Relaxed structures from a DFT study of these cases:
- a 2-atom Cu cluster on α-cristobalite SiO2(101) with 2.4 OSiMe3 and 2.4 OH per nm²
- a single Cu adatom on α-cristobalite SiO2(101) with 2.4 OSiMe3 and 2.4 OH per nm²
- a 3-atom Cu cluster on α-cristobalite SiO2(101) with 2.4 OSiMe3 and 2.4 OH per nm²
- a 4-atom Cu cluster on α-cristobalite SiO2(101) with 2.4 OSiMe3 and 2.4 OH per nm²
- a 5-atom Cu cluster on α-cristobalite SiO2(101) with 2.4 OSiMe3 and 2.4 OH per nm²
- a 6-atom Cu cluster on α-cristobalite SiO2(101) with 2.4 OSiMe3 and 2.4 OH per nm²

They can include metastable forms and reference structures, such as a clean host or a free molecule. Learned potentials proposed many of the starting structures, and made any amorphous part.

A slab (C12Cu4H48O64Si36), relaxed in r2SCAN+rVV10 with the first 40 atoms held:
164
Lattice="12.8567 0 0 -2.0524 12.6918 0 0 0 30.6" pbc="T T F"
H 7.08 2.814 2
H 3.353 5.987 2
H -0.375 9.16 2
H 8.755 12.333 2
H 1.73 0.184 2.474
H 10.859 3.357 2.474
H 7.132 6.53 2.474
H 3.405 9.703 2.474
O 5.86 1.102 3.332
O 2.133 4.275 3.332
O 11.262 7.448 3.332
O 7.535 10.621 3.332
Si 6.589 2.542 3.355
Si 2.862 5.715 3.355
Si -0.866 8.888 3.355
Si 8.264 12.061 3.355
Si 2.254 0.294 3.843
O 9.266 0.518 3.774
Si 11.383 3.467 3.843
O 5.539 3.691 3.774
Si 7.656 6.64 3.843
O 1.812 6.864 3.774
Si 3.929 9.813 3.843
O 10.942 10.037 3.774
O 0 2.816 3.898
O 9.129 5.989 3.898
O 5.402 9.162 3.898
O 1.675 12.335 3.898
Si 5.232 0.017 4.345
O 2.383 1.84 4.29
Si 1.505 3.19 4.345
O 11.512 5.013 4.29
Si 10.634 6.363 4.345
O 7.785 8.186 4.29
Si 6.907 9.536 4.345
O 4.058 11.358 4.29
O 7.806 2.577 4.414
O 4.078 5.75 4.414
O 0.351 8.923 4.414
O 9.48 12.096 4.414
Si 9.102 1.725 4.832
Si 5.375 4.893 4.848
Si 1.647 8.065 4.842
O 10.412 2.668 4.866
O 6.682 5.844 4.866
O 2.958 9.01 4.866
Si 10.779 11.234 4.858
O -0.775 12.19 4.865
O 5.272 0.651 5.827
O 1.561 3.796 5.845
O 10.703 6.981 5.84
O 6.931 10.141 5.855
O 8.846 1.145 6.308
O 5.159 4.333 6.346
O 1.415 7.461 6.318
O 10.59 10.636 6.349
O 9.578 5.046 7.177
O 2.106 11.426 7.195
Si 4.818 0.207 7.315
O 0.511 1.866 7.273
Si 1.134 3.354 7.338
Si 10.235 6.519 7.313
O 5.82 8.233 7.268
Si 6.494 9.704 7.345
O 11.079 0.628 7.586
Si 9.58 1.183 7.739
O 7.33 3.801 7.741
O 3.57 6.908 7.736
Si 5.819 4.355 7.82
Si 2.076 7.529 7.787
O -0.126 10.123 7.841
Si -1.64 10.674 7.847
O 3.74 1.262 7.874
O 0.006 4.378 7.883
O 9.116 7.544 7.863
O 5.396 10.707 7.981
Si 8.835 4.082 8.248
O 6.118 0.246 8.275
Si 12.523 0.902 8.266
Si 5.042 7.247 8.283
O 2.176 9.046 8.325
Si 1.392 10.469 8.298
O 9.631 2.683 8.355
O 2.382 3.434 8.355
O 5.862 5.866 8.435
O 11.464 6.527 8.36
O 7.743 9.705 8.366
O -1.64 12.179 8.429
O 8.74 0.228 8.718
O 4.965 3.421 8.803
O 1.195 6.615 8.777
O 10.332 9.713 8.805
Si 5.309 12.086 8.834
Si 3.618 2.521 8.878
Si -0.11 5.666 8.851
Si 8.996 8.81 8.867
O 12.369 1.549 9.743
O 8.874 4.748 9.729
O 1.512 11.303 9.664
H 12.036 2.449 9.813
O 4.943 7.972 9.766
H 5.096 8.929 9.768
H 8.4 5.576 9.858
O 3.398 2.041 10.388
O -0.272 5.156 10.371
O 8.751 8.252 10.352
O 5.144 11.759 10.4
H 7.559 2.174 10.471
H 1.263 10.972 10.554
H 0.064 7.959 10.7
H 5.881 1.819 10.895
H 11.177 8.053 10.901
H 3.067 5.077 11.021
H 6.57 6.228 11.148
Cu 3.254 8.372 11.174
H 6.711 10.13 11.243
H 9.837 0.516 11.338
C 6.908 1.786 11.26
H 4.692 4.501 11.416
C -0.773 7.73 11.41
H 0.622 3.132 11.568
Si 7.45 0.065 11.711
C 3.649 4.499 11.747
H 9.988 4.974 11.818
Si -0.584 5.911 11.822
Si 8.025 8.105 11.84
Si 3.06 2.73 11.863
Cu 1.092 8.971 11.884
H 0.988 1.456 11.964
C 7.253 6.416 11.982
H 5.688 8.924 12.026
C 6.684 9.378 12.031
H 6.998 2.473 12.106
H 7.961 5.591 12.053
C 9.246 0.167 12.189
C 1.247 2.493 12.191
H -0.71 8.357 12.326
C 10.812 5.012 12.529
Cu 2.791 10.317 12.451
H 7.631 11.926 12.541
H 11.125 3.98 12.719
H 3.602 5.024 12.703
H 1.687 6.428 12.654
H 3.263 12.11 12.702
Cu 0.561 11.056 12.826
H 6.64 6.399 12.889
H 9.36 0.91 12.985
C 0.824 5.866 13.028
H 9.8 9.358 13.027
H 6.796 9.897 12.986
H 4.591 10.86 13.016
C 4.324 11.938 13.005
H 3.656 0.78 13.243
C 3.955 1.836 13.226
H 5.04 1.891 13.161
H 1.003 2.677 13.24
H 10.062 7.621 13.201
C 9.299 8.396 13.163
H 1.144 4.865 13.309
H 10.461 5.426 13.475
H 0.484 6.377 13.936
H 4.401 12.313 14.025
H 8.801 8.417 14.137
H 3.653 2.27 14.184

A slab (C12Cu4H48O64Si36), relaxed in r2SCAN+rVV10 with the first 40 atoms held:
164
Lattice="12.8567 0 0 -2.0524 12.6918 0 0 0 30.6" pbc="T T F"
H 7.08 2.814 2
H 3.353 5.987 2
H -0.375 9.16 2
H 8.755 12.333 2
H 1.73 0.184 2.474
H 10.859 3.357 2.474
H 7.132 6.53 2.474
H 3.405 9.703 2.474
O 5.86 1.102 3.332
O 2.133 4.275 3.332
O 11.262 7.448 3.332
O 7.535 10.621 3.332
Si 6.589 2.542 3.355
Si 2.862 5.715 3.355
Si -0.866 8.888 3.355
Si 8.264 12.061 3.355
Si 2.254 0.294 3.843
O 9.266 0.518 3.774
Si 11.383 3.467 3.843
O 5.539 3.691 3.774
Si 7.656 6.64 3.843
O 1.812 6.864 3.774
Si 3.929 9.813 3.843
O 10.942 10.037 3.774
O 0 2.816 3.898
O 9.129 5.989 3.898
O 5.402 9.162 3.898
O 1.675 12.335 3.898
Si 5.232 0.017 4.345
O 2.383 1.84 4.29
Si 1.505 3.19 4.345
O 11.512 5.013 4.29
Si 10.634 6.363 4.345
O 7.785 8.186 4.29
Si 6.907 9.536 4.345
O 4.058 11.358 4.29
O 7.806 2.577 4.414
O 4.078 5.75 4.414
O 0.351 8.923 4.414
O 9.48 12.096 4.414
Si 9.104 1.725 4.832
Si 1.648 8.065 4.839
O 10.412 2.671 4.865
Si 5.377 4.892 4.85
O 6.681 5.845 4.864
O 2.952 9.02 4.867
Si 10.777 11.237 4.852
O -0.772 12.188 4.866
O 5.287 0.649 5.829
O 1.548 3.808 5.843
O 10.692 6.998 5.826
O 6.909 10.122 5.863
O 8.875 1.132 6.306
O 5.183 4.3 6.339
O 1.428 7.458 6.315
O 10.569 10.658 6.345
O 9.463 5.16 7.211
O 2.02 11.51 7.24
Si 4.785 0.274 7.31
O 0.398 1.952 7.27
Si 1.067 3.421 7.335
Si 10.17 6.611 7.301
O 5.734 8.32 7.365
Si 6.438 9.771 7.376
O 11.045 0.592 7.707
Si 9.569 1.233 7.755
O 3.688 1.347 7.8
O 7.312 3.765 7.836
Si 5.818 4.379 7.825
O 3.559 6.913 7.797
Si 2.079 7.538 7.788
O 9.094 7.706 7.781
O -0.169 10.13 7.829
Si -1.672 10.727 7.839
O -0.036 4.483 7.855
O 5.38 10.872 7.914
Si 12.512 0.939 8.293
O 9.704 2.762 8.267
Si 8.827 4.12 8.278
O 11.404 6.623 8.339
O 2.18 9.081 8.28
Si 1.346 10.455 8.252
O 6.009 0.304 8.354
O 2.298 3.473 8.38
O 5.911 5.903 8.355
Si 5.03 7.266 8.377
O 7.689 9.807 8.4
O -1.568 12.248 8.384
O 8.638 0.406 8.764
Si 3.567 2.579 8.843
O 4.893 3.501 8.813
Si -0.176 5.764 8.832
O 1.144 6.697 8.788
O 10.277 9.842 8.83
Si 8.953 8.908 8.858
Si 5.261 12.178 8.857
O 12.452 1.557 9.79
O 8.935 4.699 9.788
O 1.45 11.025 9.796
H 12.091 2.441 9.911
O 5.019 7.791 9.897
H 8.382 5.444 10.044
H 1.193 11.934 10.001
O 3.356 1.966 10.316
H 4.302 8.307 10.326
O 8.768 8.277 10.316
O -0.367 5.276 10.354
O 5.115 11.845 10.423
H 7.587 2.329 10.646
H -0.059 8.33 10.692
H 11.061 8.043 10.904
H 6.626 6.169 11.009
H 5.956 1.814 11.071
H 6.222 9.688 11.056
Cu 2.495 9.807 11.129
H 7.94 12.106 11.238
H 3.728 4.873 11.289
C 6.992 1.826 11.413
C -0.82 7.925 11.37
H 9.873 1.151 11.469
H 0.86 3.424 11.501
Si 7.648 0.107 11.704
H 2.003 6.574 11.657
C 9.511 0.188 11.838
H 5.141 3.971 11.812
Si -0.387 6.165 11.765
Si 8.004 8.102 11.783
Si 3.143 2.531 11.875
C 7.23 6.41 11.888
C 4.081 4.134 12.014
C 6.738 9.429 11.978
H 0.818 1.753 12.056
H 7.948 5.609 12.077
C 1.322 2.713 12.187
H 7.049 2.439 12.317
H -0.792 8.54 12.272
H 7.199 10.324 12.396
H 10.31 5.211 12.461
C 1.338 6.235 12.49
Cu 2.783 7.994 12.594
H 3.49 0.233 12.742
H 6.531 6.421 12.733
H 5.991 9.061 12.703
H 9.854 0.076 12.869
H 1.731 5.305 12.888
C 11.313 5.252 12.893
C 3.807 1.239 13.037
H 11.661 4.222 13.013
H 3.997 4.586 13.005
Cu 3.948 9.868 12.983
H 3.74 11.799 12.973
H 4.894 1.25 13.089
H 9.738 9.279 13.098
H 1.142 3.053 13.211
H 9.975 7.532 13.227
C 9.224 8.318 13.17
C 4.807 12.008 13.207
H 1.315 6.964 13.329
H 5.348 11.089 13.513
H 11.246 5.702 13.885
H 3.426 1.414 14.047
H 8.665 8.312 14.111
H 4.806 12.64 14.098
Cu 4.104 8.124 14.542

A slab (C12Cu4H48O64Si36), relaxed in PBEsol with the first 40 atoms held:
164
Lattice="12.8567 0 0 -2.0524 12.6918 0 0 0 30.6" pbc="T T F"
H 7.08 2.814 2
H 3.353 5.987 2
H -0.375 9.16 2
H 8.755 12.333 2
H 1.73 0.184 2.474
H 10.859 3.357 2.474
H 7.132 6.53 2.474
H 3.405 9.703 2.474
O 5.86 1.102 3.332
O 2.133 4.275 3.332
O 11.262 7.448 3.332
O 7.535 10.621 3.332
Si 6.589 2.542 3.355
Si 2.862 5.715 3.355
Si -0.866 8.888 3.355
Si 8.264 12.061 3.355
Si 2.254 0.294 3.843
O 9.266 0.518 3.774
Si 11.383 3.467 3.843
O 5.539 3.691 3.774
Si 7.656 6.64 3.843
O 1.812 6.864 3.774
Si 3.929 9.813 3.843
O 10.942 10.037 3.774
O 0 2.816 3.898
O 9.129 5.989 3.898
O 5.402 9.162 3.898
O 1.675 12.335 3.898
Si 5.232 0.017 4.345
O 2.383 1.84 4.29
Si 1.505 3.19 4.345
O 11.512 5.013 4.29
Si 10.634 6.363 4.345
O 7.785 8.186 4.29
Si 6.907 9.536 4.345
O 4.058 11.358 4.29
O 7.806 2.577 4.414
O 4.078 5.75 4.414
O 0.351 8.923 4.414
O 9.48 12.096 4.414
Si 1.65 8.068 4.846
Si 9.107 1.721 4.854
O 10.418 2.672 4.883
Si 5.379 4.891 4.862
O 6.688 5.846 4.882
O 2.963 9.016 4.883
Si 10.783 11.233 4.864
O -0.771 12.197 4.883
O 10.688 6.993 5.841
O 5.257 0.627 5.855
O 1.516 3.817 5.852
O 6.962 10.152 5.855
O 1.399 7.468 6.324
O 8.897 1.147 6.353
O 5.181 4.308 6.362
O 10.606 10.622 6.358
O 0.476 1.915 7.314
O 9.604 5.072 7.257
Si 10.253 6.558 7.338
O 5.851 8.245 7.256
O 2.101 11.43 7.295
Si 4.817 0.215 7.367
Si 1.116 3.408 7.369
Si 6.508 9.723 7.353
O 3.627 6.891 7.631
O 11.082 0.613 7.762
Si 9.573 1.2 7.824
O 7.361 3.78 7.787
Si 5.85 4.36 7.843
Si 2.14 7.521 7.761
O 3.736 1.279 7.938
O 9.13 7.582 7.902
O -0.102 10.063 7.874
Si -1.605 10.658 7.852
O 5.404 10.762 7.929
O -0.007 4.402 7.995
Si 12.578 0.884 8.3
O 2.401 3.488 8.343
Si 8.854 4.106 8.331
O 11.523 6.622 8.339
Si 5.071 7.248 8.276
O 2.266 9.031 8.34
O 6.105 0.266 8.352
O 9.668 2.704 8.431
O 5.925 5.879 8.428
O 7.751 9.755 8.392
Si 1.408 10.422 8.373
O -1.525 12.19 8.392
O 8.706 0.277 8.821
O 1.288 6.612 8.785
O 10.337 9.768 8.847
Si 3.615 2.571 8.916
O 4.98 3.451 8.855
Si -0.083 5.753 8.903
Si 8.999 8.857 8.905
Si 5.302 12.073 8.884
O 8.881 4.746 9.827
O 4.939 7.89 9.771
H 4.502 8.758 9.82
O 1.52 11.066 9.847
O 12.598 1.48 9.851
H 8.538 5.652 9.929
H 12.1 2.298 10.032
H 0.2 8.439 10.328
O 3.322 2.13 10.435
O 8.77 8.287 10.396
H 0.728 11.213 10.448
O 5.111 11.606 10.42
O -0.276 5.403 10.471
H 11.34 8.253 10.729
H 7.216 1.891 10.773
H 5.461 1.598 10.904
C -0.499 8.17 11.137
Cu 12.599 0.154 11.376
C 6.421 1.486 11.422
H 0.809 3.661 11.51
H 3.919 5.026 11.451
H 2.376 6.745 11.53
H 6.623 10.053 11.567
H 7 6.078 11.833
Si -0.078 6.476 11.765
H 5.8 8.501 11.826
Si 4.783 12.421 11.843
H -0.366 8.95 11.911
Si 3.099 2.719 11.988
H 5.228 3.955 12.01
Si 8.229 8.202 11.967
Cu -0.397 11.67 12.148
H 0.78 2.008 12.231
C 4.175 4.235 12.172
H 8.719 5.718 12.171
C 6.636 9.13 12.167
H 2.584 11.341 12.188
H 6.403 2.107 12.332
C 1.279 3.003 12.256
Cu 8.459 12.415 12.332
H 8.996 0.739 12.432
C 7.895 6.417 12.382
C 1.682 6.535 12.359
H 10.511 9.126 12.528
Cu 10.269 10.949 12.551
C 3.537 11.382 12.744
H 3.928 10.354 12.822
H 2.002 5.608 12.855
H 10.605 5.953 12.873
C 6.336 12.599 12.892
H 3.06 0.478 13.027
H 6.894 11.634 12.996
C 11.671 5.855 13.128
H 1.775 7.36 13.085
C 9.554 8.931 13.095
H 4.089 4.663 13.184
H 6.475 9.389 13.226
H 4.649 1.248 13.34
C 3.573 1.442 13.256
H 1.099 3.421 13.26
H 11.876 4.792 13.331
H 7.656 6.34 13.456
H 9.136 9.863 13.576
H 3.331 11.749 13.76
H 8.139 0.245 13.912
H 9.865 8.266 13.917
H -0.997 6.417 14.057
H 3.196 1.773 14.238

A slab (C12Cu4H48O64Si36), relaxed in rev-vdW-DF2 with the first 40 atoms held:
164
Lattice="12.8567 0 0 -2.0524 12.6918 0 0 0 30.6" pbc="T T F"
H 7.08 2.814 2
H 3.353 5.987 2
H -0.375 9.16 2
H 8.755 12.333 2
H 1.73 0.184 2.474
H 10.859 3.357 2.474
H 7.132 6.53 2.474
H 3.405 9.703 2.474
O 5.86 1.102 3.332
O 2.133 4.275 3.332
O 11.262 7.448 3.332
O 7.535 10.621 3.332
Si 6.589 2.542 3.355
Si 2.862 5.715 3.355
Si -0.866 8.888 3.355
Si 8.264 12.061 3.355
Si 2.254 0.294 3.843
O 9.266 0.518 3.774
Si 11.383 3.467 3.843
O 5.539 3.691 3.774
Si 7.656 6.64 3.843
O 1.812 6.864 3.774
Si 3.929 9.813 3.843
O 10.942 10.037 3.774
O 0 2.816 3.898
O 9.129 5.989 3.898
O 5.402 9.162 3.898
O 1.675 12.335 3.898
Si 5.232 0.017 4.345
O 2.383 1.84 4.29
Si 1.505 3.19 4.345
O 11.512 5.013 4.29
Si 10.634 6.363 4.345
O 7.785 8.186 4.29
Si 6.907 9.536 4.345
O 4.058 11.358 4.29
O 7.806 2.577 4.414
O 4.078 5.75 4.414
O 0.351 8.923 4.414
O 9.48 12.096 4.414
Si 9.105 1.717 4.86
O 10.419 2.672 4.893
Si 5.377 4.888 4.866
O 6.69 5.845 4.892
Si 1.649 8.064 4.852
O 2.964 9.014 4.892
Si 10.78 11.228 4.87
O -0.769 12.194 4.893
O 1.523 3.838 5.849
O 10.671 7.004 5.842
O 5.256 0.632 5.856
O 6.954 10.157 5.857
O 1.399 7.443 6.325
O 8.893 1.113 6.35
O 5.172 4.282 6.358
O 10.594 10.598 6.36
O 0.455 1.898 7.23
O 9.58 5.075 7.253
Si 10.233 6.565 7.341
O 5.859 8.224 7.256
O 2.103 11.393 7.265
Si 4.8 0.193 7.359
Si 1.096 3.394 7.353
Si 6.492 9.718 7.354
O 3.64 6.85 7.631
O 11.089 0.552 7.761
Si 9.582 1.158 7.82
O 7.363 3.717 7.777
Si 5.853 4.314 7.836
Si 2.149 7.478 7.762
O 3.69 1.236 7.926
O 9.115 7.593 7.92
O -0.103 10.014 7.867
Si -1.603 10.635 7.852
O 5.367 10.744 7.924
O -0.041 4.37 7.994
Si 12.597 0.867 8.255
Si 8.86 4.067 8.314
O 11.517 6.622 8.331
Si 5.09 7.21 8.275
O 2.277 8.993 8.342
O 6.081 0.258 8.359
O 9.703 2.677 8.398
O 2.364 3.45 8.359
O 5.949 5.837 8.422
O 7.73 9.774 8.402
Si 1.414 10.384 8.35
O -1.481 12.181 8.361
O 8.694 0.253 8.82
O 4.963 3.405 8.835
O 1.291 6.559 8.779
Si 3.59 2.528 8.911
Si -0.102 5.73 8.897
Si 8.974 8.871 8.927
O 10.323 9.778 8.866
Si 5.279 12.056 8.888
O -0.185 1.506 9.791
O 8.881 4.684 9.825
O 4.961 7.843 9.777
O 1.533 11.054 9.819
H 4.519 8.707 9.852
H 12.138 2.298 9.992
H 8.477 5.559 9.956
H 0.12 8.452 10.269
O 3.331 2.087 10.443
O 8.718 8.312 10.421
H 0.758 11.212 10.421
O 5.081 11.6 10.43
O -0.303 5.405 10.472
H 7.373 1.882 10.699
H 11.27 8.252 10.7
H 5.603 1.716 10.791
H 3.877 5.109 11.109
C -0.564 8.188 11.09
Cu 12.695 0.089 11.291
C 6.535 1.558 11.34
H 0.84 3.687 11.457
H 2.351 6.835 11.468
H 5.248 4.122 11.645
H 6.457 9.947 11.583
H 6.993 5.986 11.699
Si -0.104 6.508 11.745
Si 4.76 12.47 11.831
Si 3.161 2.842 11.936
C 4.209 4.397 11.878
H -0.431 8.97 11.856
Si 8.147 8.157 11.98
H 5.698 8.394 11.984
H 2.466 11.556 12.146
Cu 8.478 12.328 12.069
H 6.541 2.215 12.224
C 1.339 3.103 12.24
H 8.686 5.681 12.18
C 6.536 9.061 12.227
H 0.861 2.106 12.303
C 7.825 6.348 12.325
C 1.671 6.648 12.313
Cu -0.323 11.708 12.307
H 9.007 0.675 12.549
Cu 10.309 10.909 12.525
H 10.447 8.955 12.646
C 3.416 11.519 12.702
H 4.206 4.924 12.845
H 3.723 10.461 12.761
H 2.03 5.769 12.861
H 10.614 5.903 12.882
H 1.739 7.518 12.988
C 6.263 12.584 12.956
C 11.68 5.889 13.144
H 6.789 11.629 13.135
H 1.174 3.599 13.209
C 9.464 8.838 13.16
H 3.238 0.762 13.282
C 3.729 1.749 13.342
H 6.433 9.377 13.278
H 4.812 1.601 13.412
H 11.947 4.854 13.405
H 7.499 6.246 13.374
H 9.1 9.805 13.59
H 3.235 11.88 13.724
H 8.016 0.276 13.946
H -1.034 6.515 14.039
H 9.673 8.183 14.02
H 3.386 2.214 14.281

A slab (C12Cu4H48O64Si36), relaxed in PBEsol with the first 40 atoms held:
164
Lattice="12.8567 0 0 -2.0524 12.6918 0 0 0 30.6" pbc="T T F"
H 7.08 2.814 2
H 3.353 5.987 2
H -0.375 9.16 2
H 8.755 12.333 2
H 1.73 0.184 2.474
H 10.859 3.357 2.474
H 7.132 6.53 2.474
H 3.405 9.703 2.474
O 5.86 1.102 3.332
O 2.133 4.275 3.332
O 11.262 7.448 3.332
O 7.535 10.621 3.332
Si 6.589 2.542 3.355
Si 2.862 5.715 3.355
Si -0.866 8.888 3.355
Si 8.264 12.061 3.355
Si 2.254 0.294 3.843
O 9.266 0.518 3.774
Si 11.383 3.467 3.843
O 5.539 3.691 3.774
Si 7.656 6.64 3.843
O 1.812 6.864 3.774
Si 3.929 9.813 3.843
O 10.942 10.037 3.774
O 0 2.816 3.898
O 9.129 5.989 3.898
O 5.402 9.162 3.898
O 1.675 12.335 3.898
Si 5.232 0.017 4.345
O 2.383 1.84 4.29
Si 1.505 3.19 4.345
O 11.512 5.013 4.29
Si 10.634 6.363 4.345
O 7.785 8.186 4.29
Si 6.907 9.536 4.345
O 4.058 11.358 4.29
O 7.806 2.577 4.414
O 4.078 5.75 4.414
O 0.351 8.923 4.414
O 9.48 12.096 4.414
Si 9.105 1.722 4.844
O 10.417 2.672 4.883
Si 5.379 4.891 4.863
O 6.687 5.847 4.881
Si 1.651 8.064 4.85
O 2.958 9.022 4.884
Si 10.781 11.236 4.865
O -0.766 12.19 4.882
O 5.296 0.641 5.843
O 10.685 6.997 5.839
O 1.551 3.808 5.854
O 6.913 10.115 5.875
O 8.864 1.126 6.324
O 1.428 7.455 6.334
O 5.177 4.305 6.362
O 10.58 10.664 6.371
O 9.446 5.175 7.25
Si 4.805 0.29 7.342
O 0.402 1.955 7.299
Si 10.169 6.623 7.33
O 2.033 11.524 7.301
Si 1.073 3.429 7.357
O 5.724 8.341 7.417
Si 6.448 9.788 7.403
O 11.05 0.577 7.708
Si 9.578 1.243 7.771
O 3.706 1.375 7.822
O 3.567 6.897 7.823
Si 2.087 7.538 7.811
O 9.095 7.724 7.825
O 7.309 3.749 7.857
Si 5.82 4.393 7.853
O -0.035 4.494 7.879
O -0.154 10.135 7.878
Si -1.661 10.741 7.873
O 5.397 10.911 7.927
Si 12.505 0.948 8.328
O 9.736 2.778 8.269
Si 8.823 4.119 8.315
O 2.209 9.082 8.31
Si 1.365 10.457 8.312
O 6.027 0.338 8.4
O 2.301 3.492 8.415
O 5.939 5.92 8.389
O 11.409 6.64 8.372
Si 5.03 7.274 8.431
O 7.699 9.836 8.436
O -1.556 12.263 8.433
O 8.659 0.443 8.824
O 1.152 6.71 8.833
Si 3.573 2.596 8.887
O 4.895 3.534 8.871
Si -0.173 5.773 8.871
Si 8.96 8.927 8.909
O 10.291 9.86 8.88
Si 5.283 12.201 8.904
O 12.408 1.566 9.83
O 8.924 4.653 9.847
H 12.079 2.477 9.921
O 1.483 10.986 9.879
O 5.005 7.77 9.966
H 8.319 5.358 10.139
H 1.28 11.918 10.091
O 3.359 1.965 10.359
O -0.365 5.274 10.399
H 4.27 8.285 10.406
O 8.782 8.328 10.389
O 5.136 11.836 10.471
H 0.01 8.36 10.837
H 7.676 2.342 10.9
H 11.105 8.06 10.989
H 6.646 6.174 11.082
Cu 2.524 9.743 11.177
H 6.226 9.683 11.204
H 6.013 1.815 11.251
H 9.947 0.951 11.478
C -0.777 7.925 11.479
H 7.952 11.873 11.542
C 7.051 1.785 11.617
H 0.873 3.446 11.57
H 3.859 4.781 11.578
H 2.035 6.613 11.647
Si 7.669 0.038 11.806
Si -0.343 6.155 11.828
C 7.314 6.371 11.938
Si 8.04 8.088 11.867
C 9.529 0.068 11.985
H 0.744 1.737 12.038
Si 3.113 2.428 11.957
H 8.062 5.568 12.048
C 6.715 9.352 12.13
C 1.29 2.673 12.234
H 5.188 3.76 12.158
C 4.113 3.968 12.276
H -0.775 8.507 12.415
C 1.408 6.202 12.498
H 7.096 2.323 12.579
H 10.367 5.18 12.586
H 3.251 0.056 12.725
Cu 2.785 7.933 12.658
H 7.135 10.224 12.653
H 1.827 5.239 12.814
H 6.666 6.326 12.834
H 5.939 8.896 12.794
H 3.712 11.658 12.94
H 9.823 0.117 13.047
H 4.783 0.922 13.021
C 3.689 1.021 13.031
C 11.39 5.236 12.991
H 11.755 4.205 13.123
Cu 3.96 9.805 13.051
C 9.276 8.299 13.246
H 9.792 9.27 13.184
H 1.104 2.971 13.279
H 3.957 4.353 13.299
H 10.033 7.504 13.281
C 4.77 11.889 13.258
H 1.403 6.868 13.406
H 5.332 10.975 13.595
H 11.348 5.711 13.984
H 3.381 1.2 14.074
H 8.718 8.277 14.199
H 4.693 12.518 14.158
Cu 4.051 8.09 14.644
